Relaxed structures from a DFT study of Ru(PF3)3 adsorbed on Ru(0001)

They can include metastable forms and reference structures, such as a clean host or a free molecule. Learned potentials proposed many of the starting structures, and made any amorphous part.

A slab (F9P3Ru101), relaxed in rev-vdW-DF2 with the first 50 atoms held:
113
Lattice="13.5531 0 0 -6.7765 11.7373 0 0 0 25" pbc="T T F"
Ru 0 1.565 6
Ru 2.711 1.565 6
Ru 5.421 1.565 6
Ru 8.132 1.565 6
Ru 10.842 1.565 6
Ru -1.355 3.912 6
Ru 1.355 3.912 6
Ru 4.066 3.912 6
Ru 6.777 3.912 6
Ru 9.487 3.912 6
Ru -2.711 6.26 6
Ru 0 6.26 6
Ru 2.711 6.26 6
Ru 5.421 6.26 6
Ru 8.132 6.26 6
Ru -4.066 8.607 6
Ru -1.355 8.607 6
Ru 1.355 8.607 6
Ru 4.066 8.607 6
Ru 6.776 8.607 6
Ru -5.421 10.955 6
Ru -2.711 10.955 6
Ru 0 10.955 6
Ru 2.711 10.955 6
Ru 5.421 10.955 6
Ru 1.355 0.782 8.138
Ru 4.066 0.782 8.138
Ru 6.777 0.782 8.138
Ru 9.487 0.782 8.138
Ru 12.198 0.782 8.138
Ru 0 3.13 8.138
Ru 2.711 3.13 8.138
Ru 5.421 3.13 8.138
Ru 8.132 3.13 8.138
Ru 10.843 3.13 8.138
Ru -1.355 5.477 8.138
Ru 1.355 5.477 8.138
Ru 4.066 5.477 8.138
Ru 6.777 5.477 8.138
Ru 9.487 5.477 8.138
Ru -2.711 7.825 8.138
Ru 0 7.825 8.138
Ru 2.711 7.825 8.138
Ru 5.421 7.825 8.138
Ru 8.132 7.825 8.138
Ru -4.066 10.172 8.138
Ru -1.355 10.172 8.138
Ru 1.355 10.172 8.138
Ru 4.066 10.172 8.138
Ru 6.777 10.172 8.138
Ru 0 1.564 10.278
Ru 2.709 1.566 10.277
Ru 5.42 1.565 10.277
Ru 8.129 1.564 10.278
Ru 10.841 1.562 10.28
Ru -1.356 3.911 10.27
Ru 1.355 3.912 10.276
Ru 4.064 3.913 10.277
Ru 6.774 3.913 10.276
Ru 9.487 3.91 10.27
Ru -2.712 6.261 10.269
Ru 0.001 6.261 10.27
Ru 2.711 6.261 10.278
Ru 5.418 6.26 10.278
Ru 8.127 6.264 10.269
Ru -4.071 8.609 10.27
Ru -1.353 8.608 10.27
Ru 1.357 8.61 10.28
Ru 4.065 8.605 10.28
Ru 6.772 8.61 10.281
Ru -5.423 10.958 10.278
Ru -2.712 10.957 10.276
Ru 0 10.957 10.278
Ru 2.708 10.957 10.28
Ru 5.422 10.957 10.28
Ru 1.354 0.784 12.345
Ru 4.065 0.785 12.341
Ru 6.775 0.783 12.344
Ru 9.484 0.784 12.342
Ru 12.199 0.782 12.341
Ru 0.002 3.129 12.341
Ru 2.712 3.129 12.341
Ru 5.419 3.129 12.341
Ru 8.129 3.129 12.341
Ru 10.841 3.129 12.345
Ru 1.357 5.476 12.341
Ru 4.064 5.478 12.345
Ru 6.773 5.477 12.34
Ru 9.446 5.456 12.347
Ru 0.001 7.827 12.345
Ru 2.711 7.824 12.341
Ru 5.419 7.824 12.342
Ru 8.127 7.827 12.345
Ru -2.712 7.87 12.348
Ru -4.067 10.175 12.34
Ru -1.356 10.175 12.341
Ru 1.353 10.174 12.342
Ru 4.065 10.173 12.342
Ru 6.776 10.175 12.342
Ru -1.317 5.456 12.351
Ru -2.721 6.257 14.484
F -0.804 3.759 15.524
F 8.9 3.77 15.523
F 0.396 5.828 15.531
F 7.707 5.842 15.516
F -3.904 9.176 15.523
F -1.513 9.165 15.525
P -1.099 5.312 15.638
P 9.2 5.323 15.634
P -2.714 8.136 15.636
F -1.191 5.361 17.215
F 9.284 5.376 17.211
F -2.716 8.034 17.213

A slab (F9P3Ru101), relaxed in rev-vdW-DF2 with the first 50 atoms held:
113
Lattice="13.5531 0 0 -6.7765 11.7373 0 0 0 25" pbc="T T F"
Ru 0 1.565 6
Ru 2.711 1.565 6
Ru 5.421 1.565 6
Ru 8.132 1.565 6
Ru 10.842 1.565 6
Ru -1.355 3.912 6
Ru 1.355 3.912 6
Ru 4.066 3.912 6
Ru 6.777 3.912 6
Ru 9.487 3.912 6
Ru -2.711 6.26 6
Ru 0 6.26 6
Ru 2.711 6.26 6
Ru 5.421 6.26 6
Ru 8.132 6.26 6
Ru -4.066 8.607 6
Ru -1.355 8.607 6
Ru 1.355 8.607 6
Ru 4.066 8.607 6
Ru 6.776 8.607 6
Ru -5.421 10.955 6
Ru -2.711 10.955 6
Ru 0 10.955 6
Ru 2.711 10.955 6
Ru 5.421 10.955 6
Ru 1.355 0.782 8.138
Ru 4.066 0.782 8.138
Ru 6.777 0.782 8.138
Ru 9.487 0.782 8.138
Ru 12.198 0.782 8.138
Ru 0 3.13 8.138
Ru 2.711 3.13 8.138
Ru 5.421 3.13 8.138
Ru 8.132 3.13 8.138
Ru 10.843 3.13 8.138
Ru -1.355 5.477 8.138
Ru 1.355 5.477 8.138
Ru 4.066 5.477 8.138
Ru 6.777 5.477 8.138
Ru 9.487 5.477 8.138
Ru -2.711 7.825 8.138
Ru 0 7.825 8.138
Ru 2.711 7.825 8.138
Ru 5.421 7.825 8.138
Ru 8.132 7.825 8.138
Ru -4.066 10.172 8.138
Ru -1.355 10.172 8.138
Ru 1.355 10.172 8.138
Ru 4.066 10.172 8.138
Ru 6.777 10.172 8.138
Ru 10.855 1.575 10.25
Ru 0.004 1.566 10.278
Ru 2.704 1.565 10.278
Ru 5.405 1.576 10.251
Ru 8.13 1.574 10.264
Ru -1.353 3.92 10.28
Ru 1.354 3.913 10.278
Ru 4.061 3.919 10.28
Ru 6.78 3.912 10.288
Ru 9.482 3.911 10.287
Ru -2.714 6.26 10.278
Ru -0.004 6.262 10.282
Ru 2.711 6.263 10.281
Ru 5.422 6.26 10.279
Ru 8.13 6.26 10.278
Ru -4.069 8.607 10.276
Ru -1.356 8.606 10.28
Ru 1.354 8.609 10.276
Ru 4.064 8.605 10.28
Ru 6.777 8.608 10.275
Ru 0.001 10.948 10.266
Ru 2.707 10.949 10.266
Ru -5.423 10.955 10.277
Ru -2.715 10.958 10.275
Ru 5.423 10.957 10.275
Ru 1.354 0.784 12.346
Ru 4.062 0.784 12.333
Ru 6.747 0.756 12.323
Ru 9.517 0.757 12.324
Ru 12.199 0.783 12.332
Ru 0.005 3.129 12.341
Ru 2.704 3.13 12.341
Ru 5.407 3.14 12.343
Ru 10.854 3.137 12.344
Ru -1.357 5.486 12.343
Ru 1.354 5.48 12.341
Ru 4.063 5.486 12.344
Ru 6.782 5.477 12.344
Ru 9.481 5.477 12.344
Ru -2.715 7.823 12.342
Ru 0.001 7.825 12.343
Ru 2.71 7.825 12.342
Ru 5.425 7.823 12.343
Ru 8.132 7.826 12.342
Ru -4.066 10.171 12.34
Ru -1.368 10.166 12.338
Ru 4.079 10.165 12.338
Ru 6.777 10.171 12.341
Ru 8.131 3.106 12.376
Ru 1.352 10.238 12.384
Ru 8.136 0.632 14.514
F 5.852 2.93 15.262
F 10.423 2.925 15.266
P 6.426 1.485 15.616
P 9.846 1.481 15.619
F 0.152 9.5 15.609
F 2.548 9.492 15.608
F 5.033 0.729 15.674
F 11.236 0.722 15.68
P 1.354 10.526 15.693
F 6.569 1.73 17.17
F 9.701 1.727 17.174
F 1.355 10.674 17.268

A slab (F9P3Ru101), relaxed in rev-vdW-DF2 with the first 50 atoms held:
113
Lattice="13.5531 0 0 -6.7765 11.7373 0 0 0 25" pbc="T T F"
Ru 0 1.565 6
Ru 2.711 1.565 6
Ru 5.421 1.565 6
Ru 8.132 1.565 6
Ru 10.842 1.565 6
Ru -1.355 3.912 6
Ru 1.355 3.912 6
Ru 4.066 3.912 6
Ru 6.777 3.912 6
Ru 9.487 3.912 6
Ru -2.711 6.26 6
Ru 0 6.26 6
Ru 2.711 6.26 6
Ru 5.421 6.26 6
Ru 8.132 6.26 6
Ru -4.066 8.607 6
Ru -1.355 8.607 6
Ru 1.355 8.607 6
Ru 4.066 8.607 6
Ru 6.776 8.607 6
Ru -5.421 10.955 6
Ru -2.711 10.955 6
Ru 0 10.955 6
Ru 2.711 10.955 6
Ru 5.421 10.955 6
Ru 1.355 0.782 8.138
Ru 4.066 0.782 8.138
Ru 6.777 0.782 8.138
Ru 9.487 0.782 8.138
Ru 12.198 0.782 8.138
Ru 0 3.13 8.138
Ru 2.711 3.13 8.138
Ru 5.421 3.13 8.138
Ru 8.132 3.13 8.138
Ru 10.843 3.13 8.138
Ru -1.355 5.477 8.138
Ru 1.355 5.477 8.138
Ru 4.066 5.477 8.138
Ru 6.777 5.477 8.138
Ru 9.487 5.477 8.138
Ru -2.711 7.825 8.138
Ru 0 7.825 8.138
Ru 2.711 7.825 8.138
Ru 5.421 7.825 8.138
Ru 8.132 7.825 8.138
Ru -4.066 10.172 8.138
Ru -1.355 10.172 8.138
Ru 1.355 10.172 8.138
Ru 4.066 10.172 8.138
Ru 6.777 10.172 8.138
Ru 0.004 1.569 10.272
Ru 2.71 1.567 10.279
Ru 5.422 1.565 10.279
Ru 8.134 1.563 10.29
Ru 10.836 1.563 10.267
Ru -1.348 3.914 10.271
Ru 1.353 3.913 10.281
Ru 4.063 3.909 10.281
Ru 6.766 3.915 10.281
Ru 9.471 3.92 10.251
Ru -2.715 6.262 10.275
Ru 0.001 6.263 10.28
Ru 2.706 6.26 10.281
Ru 5.421 6.261 10.279
Ru 8.128 6.264 10.274
Ru -4.066 8.608 10.277
Ru -1.356 8.609 10.275
Ru 1.354 8.609 10.279
Ru 4.061 8.602 10.278
Ru 6.776 8.605 10.276
Ru 5.419 10.94 10.252
Ru -5.422 10.953 10.273
Ru -2.711 10.954 10.275
Ru 0 10.957 10.278
Ru 2.709 10.962 10.288
Ru 1.37 0.776 12.34
Ru 4.069 0.781 12.343
Ru 6.775 0.775 12.343
Ru 12.244 0.752 12.327
Ru 2.708 3.128 12.344
Ru 5.408 3.128 12.343
Ru 8.116 3.139 12.35
Ru 10.839 3.194 12.318
Ru -1.356 5.491 12.344
Ru 1.355 5.477 12.343
Ru 4.063 5.477 12.341
Ru 6.772 5.488 12.338
Ru 9.486 5.483 12.328
Ru -2.712 7.828 12.339
Ru 0.001 7.832 12.343
Ru 2.704 7.823 12.342
Ru 5.425 7.822 12.34
Ru 8.13 7.825 12.345
Ru -4.064 10.172 12.34
Ru -1.356 10.173 12.342
Ru 1.356 10.176 12.346
Ru 4.065 10.157 12.344
Ru 6.778 10.172 12.33
Ru 9.505 0.788 12.383
Ru -0.048 3.099 12.383
Ru 11.358 1.873 14.485
F 8.297 3.081 15.055
F -1.35 4.943 15.426
F 4.636 10.44 15.434
P 9.439 2.054 15.533
P 12.078 0.133 15.639
F 6.816 11.402 15.607
F 8.5 0.792 15.701
P -1.129 3.388 15.669
F 0.453 3.402 15.714
F 9.421 2.501 17.048
F 11.934 0.173 17.215
F -1.36 3.418 17.231

A slab (F9P3Ru101), relaxed in rev-vdW-DF2 with the first 50 atoms held:
113
Lattice="13.5531 0 0 -6.7765 11.7373 0 0 0 25" pbc="T T F"
Ru 0 1.565 6
Ru 2.711 1.565 6
Ru 5.421 1.565 6
Ru 8.132 1.565 6
Ru 10.842 1.565 6
Ru -1.355 3.912 6
Ru 1.355 3.912 6
Ru 4.066 3.912 6
Ru 6.777 3.912 6
Ru 9.487 3.912 6
Ru -2.711 6.26 6
Ru 0 6.26 6
Ru 2.711 6.26 6
Ru 5.421 6.26 6
Ru 8.132 6.26 6
Ru -4.066 8.607 6
Ru -1.355 8.607 6
Ru 1.355 8.607 6
Ru 4.066 8.607 6
Ru 6.776 8.607 6
Ru -5.421 10.955 6
Ru -2.711 10.955 6
Ru 0 10.955 6
Ru 2.711 10.955 6
Ru 5.421 10.955 6
Ru 1.355 0.782 8.138
Ru 4.066 0.782 8.138
Ru 6.777 0.782 8.138
Ru 9.487 0.782 8.138
Ru 12.198 0.782 8.138
Ru 0 3.13 8.138
Ru 2.711 3.13 8.138
Ru 5.421 3.13 8.138
Ru 8.132 3.13 8.138
Ru 10.843 3.13 8.138
Ru -1.355 5.477 8.138
Ru 1.355 5.477 8.138
Ru 4.066 5.477 8.138
Ru 6.777 5.477 8.138
Ru 9.487 5.477 8.138
Ru -2.711 7.825 8.138
Ru 0 7.825 8.138
Ru 2.711 7.825 8.138
Ru 5.421 7.825 8.138
Ru 8.132 7.825 8.138
Ru -4.066 10.172 8.138
Ru -1.355 10.172 8.138
Ru 1.355 10.172 8.138
Ru 4.066 10.172 8.138
Ru 6.777 10.172 8.138
Ru 0.008 6.259 10.25
Ru 0 1.57 10.302
Ru 2.71 1.574 10.262
Ru 5.424 1.565 10.292
Ru 8.129 1.561 10.276
Ru 10.849 1.557 10.255
Ru -1.371 3.923 10.267
Ru 1.353 3.909 10.282
Ru 4.067 3.911 10.284
Ru 6.77 3.915 10.28
Ru 9.48 3.921 10.273
Ru -2.719 6.261 10.276
Ru 2.713 6.262 10.278
Ru 5.423 6.258 10.276
Ru 8.127 6.263 10.281
Ru -4.068 8.609 10.293
Ru -1.356 8.611 10.274
Ru 1.358 8.612 10.273
Ru 4.065 8.606 10.277
Ru 6.779 8.608 10.279
Ru -5.425 10.95 10.273
Ru -2.704 10.95 10.268
Ru 0 10.955 10.279
Ru 2.707 10.951 10.272
Ru 5.421 10.951 10.279
Ru 1.376 0.751 12.338
Ru 4.066 0.779 12.344
Ru 6.785 0.781 12.342
Ru 9.493 0.782 12.335
Ru 12.182 0.75 12.337
Ru 5.417 3.133 12.344
Ru 8.129 3.127 12.341
Ru 10.751 3.082 12.344
Ru 2.741 3.169 12.341
Ru 1.38 5.494 12.334
Ru 4.069 5.478 12.341
Ru 6.783 5.476 12.344
Ru -1.354 5.579 12.346
Ru -2.704 7.821 12.344
Ru 0.003 7.821 12.332
Ru 2.709 7.827 12.337
Ru 5.423 7.823 12.341
Ru 8.133 7.816 12.343
Ru -4.065 10.184 12.346
Ru -1.322 10.153 12.337
Ru 1.356 10.171 12.344
Ru 4.063 10.169 12.339
Ru 6.746 10.151 12.338
Ru 0.031 3.112 12.434
Ru 9.499 5.471 12.366
F -4.058 11.72 13.991
Ru -1.76 4.149 14.461
P 0.083 3.001 14.702
F 0.075 1.588 15.449
F 1.33 3.586 15.513
F 10.317 1.46 15.688
F -0.009 6.67 15.68
P 10.439 3.034 15.807
F 8.892 3.37 15.801
P -1.358 5.851 15.813
F -2.355 7.08 15.832
F 10.654 3.09 17.369
F -1.287 5.621 17.373
